Relaxed surfaces of Hf3Sc2N4 (C2/m)

Miller indices refer to the conventional cell with roughly a = 10.1 Å, b = 4.5 Å, c = 7.2 Å, beta = 135.0°. A slab's termination, or an adsorbate's site, needn't be the most stable one. Unless it was free, the lattice is the bulk crystal's, which may come from another functional.

A (010) slab (15 Hf, 20 N and 10 Sc atoms), relaxed in r2SCAN:
45
Lattice="7.1289 0 0 0.0286 7.2152 0 0 0 23.9644" pbc="T T F"
Sc 4.903 0.8 7.526
N 2.835 1.47 7.462
N 5.728 2.918 7.454
N 1.43 4.297 7.454
N 4.323 5.745 7.462
Sc 2.255 6.415 7.526
Hf 0.799 2.269 7.608
Hf 6.359 4.947 7.608
Hf 3.579 3.608 7.656
Hf 0 0 9.708
N 4.985 0.694 9.729
N 0.716 2.172 9.739
N 6.442 5.043 9.739
N 2.172 6.522 9.729
Hf 2.827 1.362 9.753
Sc 5.757 2.823 9.755
Sc 1.401 4.392 9.755
Hf 4.331 5.853 9.753
Sc 4.926 0.768 11.982
N 2.864 1.445 11.982
Hf 0.76 2.24 11.982
N 5.721 2.923 11.982
Hf 3.579 3.608 11.982
N 1.436 4.292 11.982
Hf 6.397 4.975 11.982
N 4.293 5.77 11.982
Sc 2.231 6.447 11.982
N 4.985 0.694 14.236
Hf 2.827 1.362 14.211
N 0.716 2.172 14.226
Sc 5.757 2.823 14.209
Sc 1.401 4.392 14.209
N 6.442 5.043 14.226
Hf 4.331 5.853 14.211
N 2.172 6.522 14.236
Hf 0 0 14.257
Hf 3.579 3.608 16.308
Sc 4.903 0.8 16.438
Hf 0.799 2.269 16.356
Hf 6.359 4.947 16.356
Sc 2.255 6.415 16.438
N 2.835 1.47 16.502
N 5.728 2.918 16.51
N 1.43 4.297 16.51
N 4.323 5.745 16.502

A (20-3) slab (15 Hf, 20 N and 10 Sc atoms), relaxed in r2SCAN:
45
Lattice="4.4822 0 0 2.2411 11.272 0 0 0 24.3111" pbc="T T F"
N 2.241 6.74 7.517
N 4.482 9.068 7.496
N 2.241 2.221 7.603
Sc 4.482 2.354 7.62
N 4.482 4.528 7.564
Hf 4.482 6.77 7.639
Hf 2.241 4.555 7.735
Sc 2.241 8.911 7.675
Hf 4.482 11.22 7.652
Hf 2.241 2.223 9.81
N 4.482 2.245 9.837
N 2.241 4.497 9.829
N 4.482 11.263 9.831
Sc 4.482 4.421 9.94
Hf 2.241 6.765 9.874
N 2.241 9.007 9.907
Sc 4.482 9.055 9.852
Hf 0 0.001 9.951
Hf 2.241 8.991 12.049
Sc 2.241 4.561 12.138
N 4.482 9.005 12.143
N 2.241 11.24 12.137
Hf 4.482 2.236 12.156
N 4.482 4.503 12.175
N 2.241 6.739 12.168
Sc 4.482 11.182 12.173
Hf 4.482 6.753 12.263
Sc 4.482 0.051 14.372
Hf 4.482 4.47 14.36
N 4.482 6.737 14.404
Hf 4.482 8.978 14.437
Hf 2.241 2.248 14.501
N 4.482 2.227 14.474
N 2.241 4.481 14.48
Sc 2.241 6.689 14.459
N 4.482 11.247 14.482
Sc 4.482 6.833 16.636
Hf 4.482 11.189 16.577
Sc 4.482 2.118 16.691
N 2.241 2.251 16.708
Hf 2.241 4.523 16.659
Hf 2.241 8.974 16.672
N 2.241 11.216 16.747
N 2.241 6.676 16.815
N 4.482 9.004 16.794

A (40-1) slab (15 Hf, 20 N and 10 Sc atoms), relaxed in r2SCAN:
45
Lattice="4.4822 0 0 -2.2411 11.4081 0 0 0 24.1791" pbc="T T F"
N 0 2.341 7.486
N 0 6.794 7.544
N 2.241 0.029 7.573
N 2.241 9.066 7.593
Sc 2.241 11.383 7.587
Hf 2.241 2.144 7.688
Hf 0 4.551 7.654
Hf 2.241 6.957 7.654
Sc 0 9.172 7.689
Hf 0 2.347 9.841
N 2.241 2.283 9.819
N 0 4.544 9.788
Sc 0 6.819 9.81
N 2.241 6.878 9.781
N 0 9.131 9.837
Sc 2.241 4.595 9.925
Hf 2.241 9.048 9.883
Hf 0 11.401 9.86
Sc 2.241 2.26 11.989
N 0 2.319 12.089
Hf 0 4.502 12.086
N 2.241 4.546 12.087
Hf 2.241 6.854 12.09
Hf 0 9.206 12.093
N 2.241 9.162 12.092
N 0 11.389 12.09
Sc 0 0.04 12.19
Hf 0 2.307 14.319
N 0 4.577 14.342
Hf 2.241 4.66 14.297
Sc 2.241 9.113 14.254
Hf 0 11.361 14.339
N 0 0.016 14.36
N 2.241 6.83 14.398
Sc 0 6.889 14.37
N 0 9.164 14.391
Hf 0 0.156 16.491
Sc 0 4.536 16.49
Hf 2.241 6.751 16.526
Hf 0 9.157 16.525
N 0 2.271 16.606
Sc 2.241 2.325 16.592
N 2.241 4.642 16.586
N 0 6.914 16.636
N 0 11.367 16.693
